Relaxed crystal structures

KYP4O12 (C2/c), relaxed in r2SCAN+rVV10:
{"group": "C2/c", "cell": {"a": 7.733, "b": 12.141, "c": 10.376, "beta": 110.89}, "sites": [["K", "4e", 0, 0.1802, 0.25], ["Y", "4e", 0, 0.8812, 0.25], ["P", "8f", 0.0413, 0.3255, 1.0008], ["P", "8f", 0.2172, 0.4791, 0.4348], ["O", "8f", 0.0621, 0.2371, 0.5958], ["O", "8f", 0.0642, 0.4257, 0.9101], ["O", "8f", 0.0958, 0.3709, 0.4257], ["O", "8f", 0.1448, 0.0098, 0.4226], ["O", "8f", 0.2149, 0.2962, 0.1164], ["O", "8f", 0.2239, 0.0224, 0.6861]]}

CsYP4O12 (C2/c), relaxed in r2SCAN+rVV10:
{"group": "C2/c", "cell": {"a": 7.762, "b": 12.875, "c": 10.449, "beta": 111.82}, "sites": [["Cs", "4e", 0, 0.1854, 0.25], ["Y", "4e", 0, 0.8765, 0.25], ["P", "8f", 0.0355, 0.3365, 0.9824], ["P", "8f", 0.2201, 0.4771, 0.4379], ["O", "8f", 0.0609, 0.2539, 0.6192], ["O", "8f", 0.0611, 0.4355, 0.8996], ["O", "8f", 0.115, 0.3745, 0.4556], ["O", "8f", 0.1351, -0.0032, 0.4256], ["O", "8f", 0.207, 0.3095, 0.1012], ["O", "8f", 0.2305, 0.0406, 0.6842]]}

RbScP4O12 (C2/c), relaxed in r2SCAN+rVV10:
{"group": "C2/c", "cell": {"a": 7.642, "b": 12.227, "c": 10.13, "beta": 111.74}, "sites": [["Rb", "4e", 0, 0.1812, 0.25], ["Sc", "4e", 0, 0.8791, 0.25], ["P", "8f", 0.0375, 0.3286, 0.9877], ["P", "8f", 0.224, 0.478, 0.4368], ["O", "8f", 0.0579, 0.2401, 0.6156], ["O", "8f", 0.0602, 0.432, 0.9008], ["O", "8f", 0.1195, 0.3678, 0.4513], ["O", "8f", 0.1312, -0.0042, 0.421], ["O", "8f", 0.2106, 0.3022, 0.1118], ["O", "8f", 0.2255, 0.0344, 0.6899]]}

RbYAs4O12 (C2/c), relaxed in r2SCAN+rVV10:
{"group": "C2/c", "cell": {"a": 7.953, "b": 12.585, "c": 10.882, "beta": 111.21}, "sites": [["Rb", "4e", 0, 0.1769, 0.25], ["Y", "4e", 0, 0.8814, 0.25], ["As", "8f", 0.0464, 0.3183, 0.9975], ["As", "8f", 0.2199, 0.478, 0.4273], ["O", "8f", 0.0721, 0.2235, 0.5996], ["O", "8f", 0.0504, 0.4246, 0.8975], ["O", "8f", 0.0938, 0.3629, 0.4192], ["O", "8f", 0.1343, 0.0039, 0.4227], ["O", "8f", 0.2341, 0.2868, 0.1198], ["O", "8f", 0.2256, 0.0232, 0.7038]]}

NaYAs4O12 (C2/c), relaxed in r2SCAN+rVV10:
{"group": "C2/c", "cell": {"a": 8.065, "b": 11.681, "c": 10.841, "beta": 111.55}, "sites": [["Na", "4e", 0, 0.1781, 0.25], ["Y", "4e", 0, 0.8903, 0.25], ["As", "8f", 0.0541, 0.3106, 1.0096], ["As", "8f", 0.2217, 0.4693, 0.4313], ["O", "8f", 0.0606, 0.2078, 0.5879], ["O", "8f", 0.0529, 0.4276, 0.9123], ["O", "8f", 0.0822, 0.3489, 0.4009], ["O", "8f", 0.1416, 0.0299, 0.4123], ["O", "8f", 0.2442, 0.2792, 0.1299], ["O", "8f", 0.2202, 0.0105, 0.6963]]}

LiYP4O12 (C2/c), relaxed in r2SCAN+rVV10:
{"group": "C2/c", "cell": {"a": 7.835, "b": 11.704, "c": 10.222, "beta": 110.26}, "sites": [["Li", "4e", 0, 0.1304, 0.25], ["Y", "4e", 0, 0.8787, 0.25], ["P", "8f", 0.052, 0.3201, 1.0198], ["P", "8f", 0.2229, 0.4744, 0.4466], ["O", "8f", 0.0419, 0.2265, 0.5766], ["O", "8f", 0.0796, 0.4231, 0.9278], ["O", "8f", 0.0885, 0.3677, 0.4108], ["O", "8f", 0.1554, 0.0309, 0.4033], ["O", "8f", 0.2215, 0.2916, 0.1375], ["O", "8f", 0.1996, 0.0142, 0.6654]]}

KScP4O12 (C2/c), relaxed in r2SCAN+rVV10:
{"group": "C2/c", "cell": {"a": 7.642, "b": 11.929, "c": 10.087, "beta": 111.26}, "sites": [["K", "4e", 0, 0.1791, 0.25], ["Sc", "4e", 0, 0.882, 0.25], ["P", "8f", 0.0413, 0.3242, 0.9955], ["P", "8f", 0.2229, 0.478, 0.4354], ["O", "8f", 0.0558, 0.233, 0.6061], ["O", "8f", 0.0624, 0.4285, 0.9053], ["O", "8f", 0.1106, 0.3654, 0.4382], ["O", "8f", 0.1344, 0.0026, 0.4197], ["O", "8f", 0.2148, 0.2971, 0.1185], ["O", "8f", 0.2229, 0.0274, 0.6911]]}

NaYP4O12 (C2/c), relaxed in r2SCAN+rVV10:
{"group": "C2/c", "cell": {"a": 7.806, "b": 11.606, "c": 10.316, "beta": 110.48}, "sites": [["Na", "4e", 0, 0.1747, 0.25], ["Y", "4e", 0, 0.8851, 0.25], ["P", "8f", 0.0487, 0.3192, 1.0134], ["P", "8f", 0.2188, 0.4755, 0.4391], ["O", "8f", 0.0499, 0.2259, 0.5826], ["O", "8f", 0.0707, 0.4238, 0.9221], ["O", "8f", 0.0884, 0.365, 0.412], ["O", "8f", 0.1515, 0.0258, 0.4146], ["O", "8f", 0.2201, 0.2897, 0.1298], ["O", "8f", 0.215, 0.0142, 0.6782]]}

RbYP4O12 (C2/c), relaxed in r2SCAN+rVV10:
{"group": "C2/c", "cell": {"a": 7.732, "b": 12.477, "c": 10.409, "beta": 111.34}, "sites": [["Rb", "4e", 0, 0.1825, 0.25], ["Y", "4e", 0, 0.879, 0.25], ["P", "8f", 0.0379, 0.3303, 0.9926], ["P", "8f", 0.2182, 0.4788, 0.4355], ["O", "8f", 0.064, 0.2449, 0.6064], ["O", "8f", 0.0622, 0.4296, 0.9049], ["O", "8f", 0.1041, 0.3726, 0.4379], ["O", "8f", 0.1402, 0.0032, 0.4243], ["O", "8f", 0.2112, 0.3018, 0.1093], ["O", "8f", 0.2274, 0.0298, 0.6865]]}

NaYP4O12 (Cc), relaxed in r2SCAN+rVV10:
{"group": "Cc", "cell": {"a": 7.86, "b": 11.63, "c": 10.33, "beta": 111.01}, "sites": [["Na", "4a", 0.1309, 0.1712, 0.2659], ["Y", "4a", -0.0054, 0.8878, 0.2456], ["P", "4a", 0.0402, 0.3304, 0.0046], ["P", "4a", -0.0579, 0.3089, 0.4784], ["P", "4a", 0.2195, 0.4629, 0.4419], ["P", "4a", -0.2139, 0.4872, 0.0629], ["O", "4a", 0.029, 0.2086, 0.5665], ["O", "4a", -0.0696, 0.2466, 0.8978], ["O", "4a", 0.0702, 0.4376, 0.9217], ["O", "4a", -0.0687, 0.4113, 0.5783], ["O", "4a", 0.0888, 0.3524, 0.4135], ["O", "4a", -0.0855, 0.3768, 0.0866], ["O", "4a", 0.153, 0.0159, 0.4172], ["O", "4a", -0.1495, 0.0355, 0.0882], ["O", "4a", 0.2105, 0.2906, 0.1159], ["O", "4a", -0.2337, 0.2926, 0.3614], ["O", "4a", 0.2207, 0.0032, 0.6802], ["O", "4a", -0.2172, 0.0289, 0.8238]]}
